Relaxed point defects in Cd4Se3S (Pmn21)

Each is one defect in a periodic cell, named by the atoms that it adds and removes. Nearby atoms may have rearranged, and its site needn't be the most stable one. Unless it was free, the lattice is the bulk crystal's, which may come from another functional.

Na in place of one Cd atom (Cd23NaS6Se18, charge +1), relaxed in r2SCAN+rVV10:
48
Lattice="0 7.3994 -6.9657 8.5442 0 -6.9657 -8.5442 -7.3994 -6.9657" pbc="T T T"
Cd 0.218 -1.253 -17.557
Cd 2.233 2.357 -17.453
Se -2.025 -2.451 -16.541
Se 0.038 1.181 -16.532
Na 0.396 -3.249 -14.558
Cd -2.829 -2.739 -14.088
Cd -4.345 1.372 -14.115
Cd 6.347 4.816 -14.062
Cd 4.075 1.232 -13.965
Cd 0.234 -6.473 -13.913
Cd 0.21 1.183 -13.894
Se -1.949 -4.966 -13.126
Se 3.286 -1.213 -13.101
Se -2.076 2.312 -13.095
Se -4.407 -1.082 -13.015
S 1.032 -1.08 -12.967
Se 2.139 2.693 -12.971
Cd -6.271 -4.873 -10.522
Cd -2.091 -4.948 -10.473
Cd 0.281 -1.183 -10.476
Cd 4.096 -1.089 -10.521
Cd 6.406 2.431 -10.471
Cd -2.187 2.494 -10.429
Cd 4.371 6.303 -10.39
Cd -4.259 -1.127 -10.345
Cd 2.243 2.53 -10.343
Se -1.993 -2.393 -9.752
S -4.201 -6.084 -9.659
Se 0.022 1.29 -9.61
S 4.314 1.274 -9.603
Se -6.31 -2.47 -9.514
S -4.224 1.26 -9.536
Se 2.202 5.043 -9.539
Se 2.213 -2.576 -9.434
Cd -1.532 -2.81 -7.23
Cd 4.392 1.23 -7.073
Cd -0.016 1.183 -6.986
Cd 2.012 4.932 -6.899
Cd 2.139 -2.224 -6.836
Se 2.192 2.404 -6.185
Se -6.417 -4.88 -6.115
S -0.05 -1.191 -6.066
Se 4.384 -1.17 -6.052
Se -2.217 2.345 -6.142
S -0.135 5.998 -6.128
Cd 0.023 -1.21 -3.506
Se -2.232 -2.363 -2.772
Se 0.082 1.283 -2.622

Na in place of one Cd atom (Cd47NaS12Se36, charge -1), relaxed in r2SCAN+rVV10:
96
Lattice="8.5442 7.3994 -6.9657 -8.5442 7.3994 -6.9657 0 14.7988 6.9657" pbc="T T T"
Cd 0.006 13.526 -10.554
Cd 0.007 20.947 -10.568
Se -2.151 12.343 -9.581
Se 2.163 12.344 -9.582
Se 0.009 16.012 -9.622
Se 0.007 23.411 -9.609
Cd -4.296 8.675 -7.056
Cd 4.299 8.675 -7.054
Cd -4.265 16.052 -7.07
Cd 4.262 16.05 -7.069
Cd 0.001 8.519 -6.968
Cd -6.447 12.333 -6.953
Cd 6.442 12.33 -6.951
Cd -0.001 15.922 -6.991
Cd -2.087 19.745 -6.952
Cd 2.079 19.746 -6.953
Cd -0.002 23.328 -6.964
Cd -2.092 12.335 -6.944
Cd 2.086 12.336 -6.946
Se -2.111 9.835 -6.117
Se 2.113 9.836 -6.118
Se -6.387 9.882 -6.11
Se 6.392 9.88 -6.109
S -0.002 13.539 -6.125
Se -4.263 13.601 -6.125
Se 4.259 13.599 -6.125
Se -2.116 17.247 -6.113
Se 2.115 17.247 -6.113
S -0.004 20.936 -6.121
Se -2.149 24.598 -6.117
Se 2.145 24.6 -6.116
S -0.005 28.182 -6.071
Cd 0.007 6.142 -3.583
Cd 0.006 13.554 -3.589
Cd 0.006 20.957 -3.585
Cd -4.266 6.265 -3.497
Cd 4.28 6.265 -3.497
Cd -2.187 9.839 -3.48
Cd 2.206 9.838 -3.481
Cd -6.335 9.854 -3.512
Cd 6.356 9.854 -3.511
Cd -4.276 13.656 -3.49
Cd 4.289 13.655 -3.49
Cd -2.177 17.248 -3.47
Cd 2.194 17.247 -3.47
Cd -6.348 17.254 -3.473
Cd 6.365 17.254 -3.473
Cd -4.283 21.07 -3.471
Cd 4.295 21.072 -3.471
Cd 2.207 24.65 -3.473
Cd -2.189 24.65 -3.473
S 4.279 16.049 -2.654
S -4.265 16.05 -2.654
Se -2.145 4.953 -2.642
Se 2.158 4.953 -2.643
Se 0.008 8.616 -2.646
S -4.264 8.652 -2.633
S 4.281 8.652 -2.634
Se -2.141 12.345 -2.645
Se 2.153 12.344 -2.646
Se -6.399 12.352 -2.623
Se 6.412 12.352 -2.622
Se 0.007 16.012 -2.631
Se -6.403 19.744 -2.631
Se 6.414 19.743 -2.631
Se -2.142 19.753 -2.644
Se 2.154 19.752 -2.645
Se 0.008 23.42 -2.645
S -4.269 23.459 -2.64
S 4.285 23.46 -2.639
Cd -4.265 16.019 -0.117
Cd 4.259 16.018 -0.117
Na 0.003 1.042 0.015
Cd -0.001 8.522 -0.007
Cd -2.086 12.333 -0.002
Cd 2.076 12.334 -0.004
Cd -0.002 15.931 0.026
Cd -6.478 19.713 0.025
Cd 6.468 19.712 0.026
Cd -2.098 19.752 0.004
Cd 2.089 19.753 0.002
S -0.002 6.14 0.829
Se -2.127 9.839 0.847
Se 2.124 9.84 0.847
S -0.004 13.524 0.816
Se -4.267 13.562 0.848
Se 4.259 13.562 0.848
Se -2.141 17.251 0.821
Se 2.137 17.252 0.82
S -0.004 20.927 0.839
Se -4.283 20.983 0.827
Se 4.275 20.983 0.827
Cd 0.006 13.587 3.367
Cd -2.157 17.241 3.479
Cd 2.176 17.24 3.479
Se 0.008 16.025 4.259

Ag in place of one Cd atom (AgCd23S6Se18, charge -1), relaxed in r2SCAN+rVV10:
48
Lattice="0 7.3994 -6.9657 8.5442 0 -6.9657 -8.5442 -7.3994 -6.9657" pbc="T T T"
Cd 0.009 -1.242 -17.52
Cd 2.214 2.453 -17.459
Se -2.153 -2.44 -16.567
Se 0.004 1.242 -16.584
Cd 4.257 1.21 -14.051
Cd 0.004 1.11 -13.959
Cd -4.329 1.286 -14.016
Ag -0.014 -6.4 -13.945
Cd -2.108 -2.501 -13.914
Cd 2.079 -2.517 -13.913
Cd 6.478 4.936 -13.909
Se -2.079 -4.975 -13.098
S -0.005 -1.274 -13.108
Se -4.285 -1.217 -13.12
Se -2.121 2.425 -13.089
Se 2.127 2.431 -13.086
Cd 0.016 -1.256 -10.577
Cd -6.38 -4.958 -10.462
Cd -2.203 -4.943 -10.492
Cd -4.27 -1.139 -10.483
Cd 6.403 2.452 -10.462
Cd 4.296 -1.123 -10.439
Cd -2.172 2.461 -10.447
Cd 2.216 2.462 -10.437
Cd 4.274 6.286 -10.441
S -4.277 -6.12 -9.602
Se -6.387 -2.445 -9.596
Se -2.139 -2.438 -9.608
Se 2.158 -2.446 -9.605
Se 0.015 1.216 -9.625
S -4.261 1.255 -9.619
S 4.292 1.27 -9.612
Se -2.124 4.957 -9.602
Se 2.133 4.963 -9.613
Cd 4.331 1.266 -7.057
Cd -2.091 -2.473 -6.964
Cd 2.096 -2.461 -6.961
Cd 0.005 1.116 -6.975
Cd 2.05 4.942 -6.954
Se -6.478 -4.985 -6.128
S -0.002 -1.284 -6.142
Se -4.279 -1.244 -6.12
Se 4.275 -1.226 -6.127
Se -2.144 2.411 -6.148
Se 2.14 2.42 -6.147
S -0.006 6.072 -6.094
Cd 0.007 -1.176 -3.597
Se 0.002 1.241 -2.63

Ag in place of one Cd atom (AgCd23S6Se18, charge +1), loosely relaxed in r2SCAN+rVV10:
48
Lattice="0 7.3994 -6.9657 8.5442 0 -6.9657 -8.5442 -7.3994 -6.9657" pbc="T T T"
Cd 0.008 -1.316 -17.424
Cd 1.988 2.519 -17.338
Se -2.158 -2.468 -16.459
Se -0.015 1.122 -16.384
Cd -3.842 0.927 -14.284
Cd 4.18 1.191 -14.11
Cd 6.526 4.835 -13.985
Cd 1.911 -2.376 -13.882
Cd -1.968 -2.42 -13.819
Cd -0.062 1.343 -13.764
Se -4.272 -1.31 -13.07
Se 2.157 2.502 -13.057
Se -1.231 -4.873 -13.021
Se 1.2 -4.829 -12.987
S -0.033 -1.046 -12.989
Se -2.288 2.547 -13.013
Cd 0.015 -1.141 -10.462
Cd 4.3 -1.133 -10.524
Cd 6.397 2.495 -10.474
Cd 4.33 6.249 -10.459
Cd -6.296 -4.941 -10.429
Cd -1.982 -4.883 -10.422
Cd -4.316 -1.074 -10.412
Cd 2.188 2.502 -10.429
Cd -2.235 2.477 -10.349
S -4.14 -6.105 -9.751
S -4.402 1.337 -9.687
S 4.293 1.274 -9.689
Se -2.16 -2.382 -9.636
Se 2.16 -2.377 -9.592
Se -2.124 5.001 -9.638
Se 2.161 5.009 -9.643
Se -6.365 -2.476 -9.536
Se -0.008 1.324 -9.542
Cd 3.974 0.947 -7.274
Cd -2.119 -2.386 -7.013
Cd 2.104 -2.432 -6.957
Cd 2.069 4.92 -7.032
Cd 0.004 1.178 -6.891
Se -4.358 -1.271 -6.178
S -0.004 -1.263 -6.198
Se 4.364 -1.299 -6.12
Se -2.217 2.361 -6.147
Se 2.231 2.439 -6.12
S 0.012 5.887 -5.987
Cd 0.018 -1.226 -3.674
Se 0.038 1.248 -2.821
Ag 0.088 0.389 -0.465

Ag in place of one Cd atom (AgCd23S6Se18, charge +3), relaxed in r2SCAN+rVV10:
48
Lattice="0 7.3994 -6.9657 8.5442 0 -6.9657 -8.5442 -7.3994 -6.9657" pbc="T T T"
Cd -0.119 -1.281 -17.353
Cd 2.136 2.448 -16.804
Se -2.219 -2.552 -16.58
Se -0.072 1.168 -16.49
Cd -3.858 0.934 -14.204
Cd -0.402 -6.681 -14.061
Cd 4.218 1.252 -14.113
Cd -2.2 -2.576 -13.978
Cd -0.168 1.23 -13.823
Cd 6.465 4.779 -13.839
Se 2.081 2.416 -13.162
Se -2.125 -5.03 -13.099
Se -4.393 -1.31 -13.111
Ag 1.784 -1.721 -13.029
S -0.47 -1.09 -12.931
Se -2.297 2.54 -12.947
Cd -6.303 -5.037 -10.47
Cd -2.18 -4.974 -10.494
Cd -4.165 -1.125 -10.533
Cd 2.217 2.43 -10.511
Cd 4.244 6.194 -10.522
Cd -0.201 -1.141 -10.431
Cd 6.359 2.35 -10.441
Cd 4.255 -1.211 -10.335
Cd -2.152 2.512 -10.3
S -4.24 -6.209 -9.654
Se 2.026 -2.401 -9.669
S -4.267 1.235 -9.671
S 4.248 1.202 -9.654
Se -2.206 -2.532 -9.554
Se 0.029 1.292 -9.566
Se 2.14 4.906 -9.645
Se -6.28 -2.474 -9.513
Se -2.12 5.004 -9.529
Se -5.287 -3.228 -7.488
Cd 4.237 1.201 -7.115
Cd 2.012 4.847 -7.054
Cd -1.809 -2.508 -6.993
Cd 2.152 -2.445 -6.981
Cd 0.032 1.119 -6.956
Se -4.196 -1.321 -6.212
Se 4.329 -1.257 -6.173
S 0.107 -1.25 -6.096
Se -2.168 2.273 -6.105
Se 2.146 2.413 -6.094
S 0.019 5.97 -5.959
Cd 0.03 -1.256 -3.581
Se 0.049 1.215 -2.613

Ag in place of one Cd atom (AgCd23S6Se18, charge +2, atomic moments summing to 0.7 μB), loosely relaxed in r2SCAN+rVV10:
48
Lattice="0 7.3994 -6.9657 8.5442 0 -6.9657 -8.5442 -7.3994 -6.9657" pbc="T T T"
Cd -0.013 -1.268 -17.553
Cd 2.244 2.653 -17.421
Se 0.116 1.241 -16.736
Se -2.14 -2.441 -16.552
Ag 1.31 -2.308 -14.407
Cd 4.252 1.666 -14.256
Cd -0.493 -6.498 -14.117
Cd 0.126 0.981 -14.104
Cd -4.099 1.355 -14.075
Cd -2.306 -2.376 -13.926
Cd 6.436 4.815 -13.863
Se -2.204 -4.889 -13.075
Se -4.442 -1.055 -13.075
Se -1.905 2.336 -13.086
S -0.242 -1.262 -12.967
Se 2.112 2.338 -13.032
Cd -6.259 -4.999 -10.501
Cd -2.089 2.469 -10.456
Cd 4.287 6.256 -10.454
Cd -2.144 -4.941 -10.428
Cd -0.042 -1.218 -10.449
Cd -4.235 -1.128 -10.438
Cd 2.256 2.407 -10.375
Cd 6.354 2.456 -10.399
Cd 4.243 -1.242 -10.335
Se -6.369 -2.492 -9.754
S -4.263 1.312 -9.74
S -4.219 -6.152 -9.604
Se 0.038 1.24 -9.571
S 4.321 1.179 -9.617
Se 2.166 4.931 -9.636
Se -2.178 -2.459 -9.547
Se -2.128 4.927 -9.537
Se 2.066 -2.379 -9.416
Cd 4.23 1.184 -7.077
Cd 0.046 1.071 -6.966
Cd 2.06 4.925 -7.02
Cd -2.027 -2.568 -6.921
Cd 2.029 -2.501 -6.773
Se -5.669 -3.93 -6.106
S -0.058 -1.277 -6.055
Se 4.275 -1.27 -6.116
Se -2.121 2.301 -6.076
Se 2.129 2.441 -6.147
S -0.034 6.092 -6.148
Se -4.477 -1.843 -6.018
Cd 0.003 -1.258 -3.529
Se 0.053 1.252 -2.669

Ag in place of one Cd atom (AgCd47S12Se36, atomic moments summing to 0.7 μB), relaxed in r2SCAN+rVV10:
96
Lattice="8.5442 7.3994 -6.9657 -8.5442 7.3994 -6.9657 0 14.7988 6.9657" pbc="T T T"
Cd -0.005 13.554 -10.556
Cd -0.013 20.949 -10.574
Se -2.151 12.35 -9.598
Se 2.14 12.341 -9.601
Se 0.01 16.018 -9.613
Se -0.005 23.403 -9.585
Cd -4.276 8.632 -7.063
Cd 4.289 8.664 -7.067
Cd -4.33 15.976 -7.062
Cd 4.259 16.047 -7.056
Cd 0.012 8.534 -6.967
Cd -2.116 12.334 -6.95
Cd 2.071 12.346 -6.956
Cd 6.496 12.386 -6.957
Cd -0.007 15.938 -6.968
Cd 2.074 19.753 -6.95
Ag -6.53 12.382 -6.915
Cd -2.107 19.721 -6.944
Cd -0.014 23.329 -6.943
Se -2.118 9.834 -6.118
Se -6.36 9.912 -6.128
Se 2.138 9.852 -6.107
Se 6.437 9.878 -6.118
Se -4.327 13.516 -6.106
S -0.023 13.54 -6.132
Se 4.266 13.578 -6.124
Se -2.172 17.201 -6.124
Se 2.11 17.251 -6.106
S -0.024 20.927 -6.118
Se -2.128 24.67 -6.106
Se 2.118 24.651 -6.114
S 0.013 28.388 -6.129
Cd 0.044 6.124 -3.598
Cd -0.007 13.536 -3.588
Cd -0.001 20.94 -3.58
Cd 4.226 6.216 -3.488
Cd -4.264 6.254 -3.471
Cd -6.34 9.844 -3.503
Cd -2.192 9.828 -3.472
Cd 2.187 9.822 -3.457
Cd 6.342 9.825 -3.472
Cd -4.296 13.638 -3.474
Cd 4.276 13.641 -3.479
Cd -6.367 17.229 -3.474
Cd -2.196 17.222 -3.472
Cd 2.188 17.236 -3.461
Cd 6.359 17.234 -3.469
Cd -4.277 21.047 -3.472
Cd 4.273 21.05 -3.464
Cd -2.197 24.642 -3.456
Cd 2.192 24.637 -3.47
Se 2.128 4.928 -2.578
Se -2.131 4.952 -2.634
S -4.272 8.642 -2.626
Se -0.007 8.597 -2.647
S 4.268 8.616 -2.636
Se -6.423 12.334 -2.622
Se -2.151 12.334 -2.636
Se 2.141 12.333 -2.639
Se 6.4 12.326 -2.625
S -4.28 16.035 -2.638
Se -0.003 15.999 -2.638
S 4.276 16.037 -2.642
Se -6.403 19.731 -2.632
Se -2.146 19.726 -2.64
Se 2.144 19.737 -2.631
Se 6.409 19.741 -2.633
S -4.271 23.436 -2.639
Se 0.002 23.407 -2.643
S 4.281 23.449 -2.638
Cd -4.278 16.052 -0.1
Cd 4.283 16.052 -0.105
Cd 0.048 1.199 0.003
Cd -0.043 8.558 -0.001
Cd -2.1 12.378 0.008
Cd 2.079 12.356 0.007
Cd -0.007 15.939 0.008
Cd -2.081 19.745 0.006
Cd 2.085 19.748 0.018
Cd -6.467 19.753 0.014
Cd 6.477 19.772 0.009
Se 2.109 9.853 0.845
S -0.004 13.547 0.844
Se 4.266 13.585 0.846
Se 2.131 17.244 0.839
S -0.001 20.944 0.827
Se -4.268 20.967 0.85
Se 4.278 20.993 0.834
S -0.009 6.203 0.85
Se -2.158 9.885 0.853
Se -4.29 13.594 0.855
Se -2.133 17.249 0.861
Cd 0.004 13.555 3.384
Cd -2.175 17.248 3.512
Cd 2.208 17.275 3.486
Se 0.021 16.018 4.326

Bi in place of one Se atom (BiCd24S6Se17, charge +1, atomic moments summing to 1.4 μB), relaxed in r2SCAN+rVV10:
48
Lattice="0 7.3994 -6.9657 8.5442 0 -6.9657 -8.5442 -7.3994 -6.9657" pbc="T T T"
Cd 0.016 -1.235 -17.525
Cd 2.197 2.596 -17.108
Se -2.116 -2.432 -16.566
Se 0.021 1.21 -16.525
Cd -4.179 1.043 -14.225
Cd -0.085 -6.482 -14.147
Cd 2.061 -2.075 -14.001
Cd 4.26 1.257 -13.997
Cd -2.075 -2.499 -13.942
Cd -0.076 1.195 -13.879
Cd 6.455 4.885 -13.947
Se -2.026 -4.995 -13.126
Se -4.278 -1.301 -13.081
S -0.072 -1.213 -13.05
Se -2.253 2.433 -13.062
Se 2.101 2.443 -13.073
Cd -6.32 -4.982 -10.463
Cd -2.11 -4.947 -10.485
Cd -0.008 -1.203 -10.505
Cd 6.339 2.489 -10.463
Cd 4.301 6.218 -10.499
Cd -4.266 -1.125 -10.442
Cd 4.3 -1.087 -10.395
Cd -2.22 2.457 -10.406
Cd 2.194 2.464 -10.428
S -4.209 -6.166 -9.74
Se -6.394 -2.472 -9.615
Se -2.15 -2.458 -9.63
S -4.286 1.246 -9.563
Se -0.014 1.267 -9.609
S 4.281 1.304 -9.592
Se -2.141 4.959 -9.61
Se 2.155 4.972 -9.623
Se 2.144 -2.294 -9.488
Cd 4.304 1.242 -7.06
Cd -2.096 -2.493 -7.003
Cd 0.009 1.104 -6.977
Cd 2.083 4.884 -6.997
Cd 2.085 -2.426 -6.865
S -0.044 -1.285 -6.149
Se -4.231 -1.214 -6.08
Se 4.313 -1.23 -6.15
Se -2.118 2.411 -6.124
Se 2.144 2.406 -6.131
S 0.006 6.054 -6.124
Bi -6.414 -4.926 -6.047
Cd 0.003 -1.289 -3.634
Se -0.009 1.207 -2.783

Bi in place of one Se atom (BiCd24S6Se17, charge +3), relaxed in r2SCAN+rVV10:
48
Lattice="0 7.3994 -6.9657 8.5442 0 -6.9657 -8.5442 -7.3994 -6.9657" pbc="T T T"
Cd -0.006 -1.292 -17.521
Se -2.196 -2.416 -16.644
Se -0.262 1.148 -16.536
Cd 1.93 2.399 -16.272
Cd -4.019 0.971 -14.323
Cd -0.457 -6.577 -14.132
Cd 4.258 1.248 -14.081
Cd 1.938 -2.686 -13.985
Cd -2.201 -2.472 -14.034
Cd -0.166 0.956 -13.895
Cd 6.536 4.793 -13.887
Se 2.013 2.375 -13.254
Se -2.141 -4.929 -13.108
S -0.08 -1.407 -13.131
Se -4.359 -1.244 -13.087
Se -2.252 2.439 -13.064
Cd -0.094 -1.307 -10.632
Cd 4.254 6.237 -10.632
Cd -6.434 -4.911 -10.482
Cd -2.315 -4.872 -10.5
Cd -4.326 -1.144 -10.453
Cd 2.135 2.48 -10.544
Cd 6.324 2.494 -10.47
Cd -2.125 2.405 -10.338
Cd 4.537 -0.924 -10.226
S -4.364 -6.165 -9.759
Se 2.182 -2.404 -9.777
Se 0.038 1.142 -9.689
S -4.366 1.273 -9.669
Se 2.153 4.956 -9.72
Se -6.425 -2.453 -9.584
Se -2.208 -2.426 -9.599
S 4.211 1.416 -9.577
Se -2.037 4.918 -9.568
Cd 0.026 1.079 -7.051
Cd 2.069 4.897 -7.106
Cd -1.984 -2.443 -7.005
Cd 2.181 -2.439 -6.962
Cd 4.2 1.314 -7.036
Se 4.365 -1.228 -6.291
S 0.084 -1.304 -6.209
Se -2.136 2.297 -6.141
Se 2.049 2.459 -6.134
S 0.04 6.064 -6.111
Se -4.165 -1.239 -5.973
Bi -4.889 -3.74 -4.983
Cd 0.035 -1.238 -3.68
Se -0.05 1.217 -2.705

Bi in place of one Se atom (BiCd24S6Se17, charge +2, atomic moments summing to 2.1 μB), relaxed in r2SCAN+rVV10:
48
Lattice="0 7.3994 -6.9657 8.5442 0 -6.9657 -8.5442 -7.3994 -6.9657" pbc="T T T"
Cd 0.001 -1.632 -17.675
Cd 2.581 2.652 -17.529
Se -2.194 -2.413 -16.559
Bi 0.008 1.255 -16.57
Cd -0.011 -6.305 -13.954
Cd -4.291 1.201 -14.032
Cd 4.318 1.215 -14.004
Cd 6.436 4.916 -13.987
Cd -2.103 -2.461 -13.924
Cd 2.097 -2.455 -13.92
Cd 0.004 1.122 -13.449
Se -2.132 -4.974 -13.122
S -0.004 -1.33 -13.072
Se -4.285 -1.249 -13.109
Se -2.177 2.461 -13.087
Se 2.18 2.468 -13.111
Cd -2.554 -4.748 -10.581
Cd -6.412 -4.946 -10.456
Cd 0.012 -1.259 -10.532
Cd -4.243 -1.116 -10.499
Cd 6.339 2.465 -10.458
Cd 4.236 6.277 -10.516
Cd 4.295 -1.078 -10.449
Cd -2.118 2.473 -10.419
Cd 2.209 2.481 -10.448
S -4.345 -6.154 -9.598
Se -6.352 -2.426 -9.591
Se -2.137 -2.418 -9.556
Se 2.159 -2.406 -9.567
S -4.188 1.23 -9.58
Se 0.037 1.212 -9.631
S 4.268 1.291 -9.608
Se -2.147 4.971 -9.645
Se 2.133 4.974 -9.642
Cd 4.232 1.229 -7.083
Cd 0.007 1.147 -6.981
Cd 2.097 4.913 -7.023
Cd -2.077 -2.419 -6.904
Cd 2.074 -2.41 -6.918
Se 4.291 -1.225 -6.161
S -0.001 6.098 -6.198
Se -6.436 -4.971 -6.141
Se -4.285 -1.238 -6.111
S -0.001 -1.234 -6.127
Se -2.11 2.45 -6.12
Se 2.124 2.451 -6.115
Cd -0.001 -1.21 -3.598
Se -0.033 1.247 -2.636

Bi in place of one Se atom (BiCd48S12Se35, charge -1), relaxed in r2SCAN+rVV10:
96
Lattice="8.5442 7.3994 -6.9657 -8.5442 7.3994 -6.9657 0 14.7988 6.9657" pbc="T T T"
Cd 0.001 13.491 -10.63
Cd 0.002 20.898 -10.556
Se -2.149 12.276 -9.625
Se 2.153 12.278 -9.623
Bi 0.004 16.047 -9.612
Se 0.003 23.386 -9.631
Cd -4.263 8.647 -7.102
Cd 4.263 8.647 -7.104
Cd -4.23 16.08 -7.098
Cd 4.227 16.08 -7.099
Cd -0.001 8.551 -6.987
Cd -6.448 12.391 -7.002
Cd -2.057 12.376 -6.995
Cd 2.054 12.374 -6.994
Cd 6.445 12.392 -7
Cd -2.076 19.713 -7.008
Cd 2.07 19.712 -7.007
Cd -0.002 23.314 -6.995
Cd -0.004 15.892 -6.859
Se -6.378 9.895 -6.187
Se 6.376 9.895 -6.187
Se -4.251 13.61 -6.155
Se 4.247 13.611 -6.155
S -0.002 20.925 -6.154
S -0.001 28.298 -6.22
Se -2.128 9.863 -6.146
Se 2.127 9.862 -6.146
Se -2.119 24.64 -6.135
Se 2.117 24.639 -6.135
S -0.001 13.488 -6.021
Se -2.14 17.272 -6.043
Se 2.135 17.27 -6.045
Cd 0.002 6.155 -3.597
Cd 0.002 20.952 -3.622
Cd -4.324 6.282 -3.469
Cd 4.33 6.287 -3.47
Cd -6.255 9.907 -3.525
Cd -2.143 9.866 -3.504
Cd 2.142 9.868 -3.506
Cd 6.255 9.907 -3.525
Cd 0.002 13.53 -3.499
Cd -4.227 13.733 -3.517
Cd 4.23 13.736 -3.518
Cd -6.359 17.222 -3.489
Cd 6.365 17.221 -3.488
Cd -4.271 21.023 -3.504
Cd 4.276 21.023 -3.504
Cd -2.215 24.592 -3.492
Cd 2.22 24.596 -3.493
Cd -2.191 17.291 -3.417
Cd 2.195 17.294 -3.42
Se -2.158 4.966 -2.674
Se 2.164 4.968 -2.676
S -4.193 8.668 -2.656
S 4.194 8.672 -2.656
Se -6.335 12.421 -2.668
Se 6.338 12.423 -2.67
Se -6.404 19.727 -2.67
Se 6.409 19.727 -2.671
S -4.295 23.409 -2.671
Se 0.004 23.408 -2.666
S 4.3 23.41 -2.672
Se 0.001 8.61 -2.629
Se -2.165 12.35 -2.607
Se 2.169 12.351 -2.607
Se 0.003 16.029 -2.629
S -4.263 16.091 -2.61
S 4.268 16.093 -2.61
Se -2.129 19.784 -2.597
Se 2.134 19.785 -2.596
Cd -4.271 16.039 -0.076
Cd 4.269 16.04 -0.076
Cd -0.002 8.534 0.017
Cd -2.09 12.345 0.037
Cd 2.084 12.345 0.037
Cd -0.002 15.946 0.008
Cd -6.447 19.734 -0.031
Cd 6.444 19.735 -0.032
Cd -2.098 19.764 0.049
Cd -0.001 1.151 0.104
Cd 2.097 19.764 0.05
S -0.001 6.138 0.831
Se -2.14 9.837 0.842
Se 2.136 9.837 0.841
Se -4.293 13.567 0.829
S -0.003 13.554 0.849
Se 4.288 13.568 0.828
Se -4.296 20.993 0.845
S -0.001 20.961 0.836
Se 4.294 20.994 0.845
Se -2.128 17.256 0.868
Se 2.125 17.256 0.868
Cd 0.002 13.582 3.391
Cd -2.164 17.245 3.519
Cd 2.169 17.247 3.519
Se 0.003 16.016 4.384

Bi in place of one Se atom (BiCd48S12Se35, atomic moments summing to 0.7 μB), relaxed in r2SCAN+rVV10:
96
Lattice="8.5442 7.3994 -6.9657 -8.5442 7.3994 -6.9657 0 14.7988 6.9657" pbc="T T T"
Cd -0.011 13.378 -10.818
Cd -0.002 20.848 -10.584
Se -2.129 12.326 -9.636
Se 2.112 12.331 -9.635
Bi 0.004 15.974 -9.581
Se -0.003 23.32 -9.641
Cd -4.262 8.614 -7.139
Cd 4.258 8.617 -7.138
Cd -4.261 16.025 -7.089
Cd 4.249 16.025 -7.089
Cd -0.005 8.513 -7.018
Cd -6.455 12.342 -7.007
Cd 6.441 12.342 -7.006
Cd -2.058 12.355 -6.984
Cd 2.043 12.356 -6.983
Cd -2.087 19.699 -7.018
Cd 2.081 19.694 -7.014
Cd -0.006 23.29 -7.001
Cd -0.015 15.993 -6.776
S -0.009 28.262 -6.34
Se -6.391 9.835 -6.198
Se -2.128 9.84 -6.179
Se 2.119 9.841 -6.183
Se 6.384 9.836 -6.194
Se -4.266 13.558 -6.153
Se 4.253 13.558 -6.152
S -0.002 20.894 -6.18
S -0.008 13.535 -6.083
Se -2.12 24.618 -6.143
Se 2.111 24.617 -6.141
Se -2.198 17.264 -6.032
Se 2.18 17.257 -6.037
Cd -0.013 6.096 -3.617
Cd -6.156 9.741 -3.565
Cd 6.155 9.727 -3.558
Cd -0.001 13.51 -3.552
Cd -0.002 20.906 -3.648
Cd -4.288 6.218 -3.507
Cd 4.264 6.211 -3.508
Cd -2.11 9.838 -3.536
Cd 2.108 9.844 -3.542
Cd -4.286 13.625 -3.507
Cd 4.286 13.621 -3.507
Cd -6.372 17.172 -3.511
Cd 6.366 17.172 -3.512
Cd -4.257 21.005 -3.538
Cd 4.246 21.013 -3.537
Cd -2.197 24.613 -3.497
Cd 2.187 24.619 -3.497
Cd -2.227 17.235 -3.396
Cd 2.225 17.235 -3.405
Se -2.158 4.892 -2.68
Se 2.137 4.888 -2.682
S -4.124 8.589 -2.65
Se 0.001 8.55 -2.657
S 4.119 8.585 -2.651
Se 6.389 12.245 -2.691
Se -6.388 12.252 -2.689
Se 0 15.997 -2.664
Se -6.388 19.684 -2.72
Se 6.379 19.686 -2.726
S -4.273 23.399 -2.704
Se -0.002 23.374 -2.695
S 4.265 23.404 -2.703
Se -2.157 12.315 -2.644
Se 2.157 12.316 -2.643
S -4.298 15.999 -2.632
S 4.297 15.997 -2.636
Se -2.134 19.743 -2.623
Se 2.131 19.74 -2.625
Cd -4.283 16.013 -0.1
Cd 4.277 16.012 -0.104
Cd -6.416 19.684 -0.09
Cd 6.398 19.685 -0.096
Cd -0.004 1.127 0.008
Cd -0.008 8.494 -0.013
Cd -2.086 12.309 0.001
Cd 2.076 12.307 0.004
Cd -0.006 15.901 -0.03
Cd -2.093 19.734 0.019
Cd 2.079 19.732 0.018
S -0.007 6.1 0.808
Se -2.13 9.808 0.82
Se 2.116 9.806 0.821
Se -4.285 13.542 0.796
S -0.005 13.515 0.816
Se 4.276 13.542 0.795
Se -2.13 17.222 0.819
Se 2.122 17.22 0.815
S -0.006 20.933 0.818
Se -4.294 20.965 0.815
Se 4.279 20.966 0.813
Cd -0.004 13.513 3.357
Cd -2.179 17.189 3.465
Cd 2.171 17.187 3.46
Se -0.004 15.962 4.313
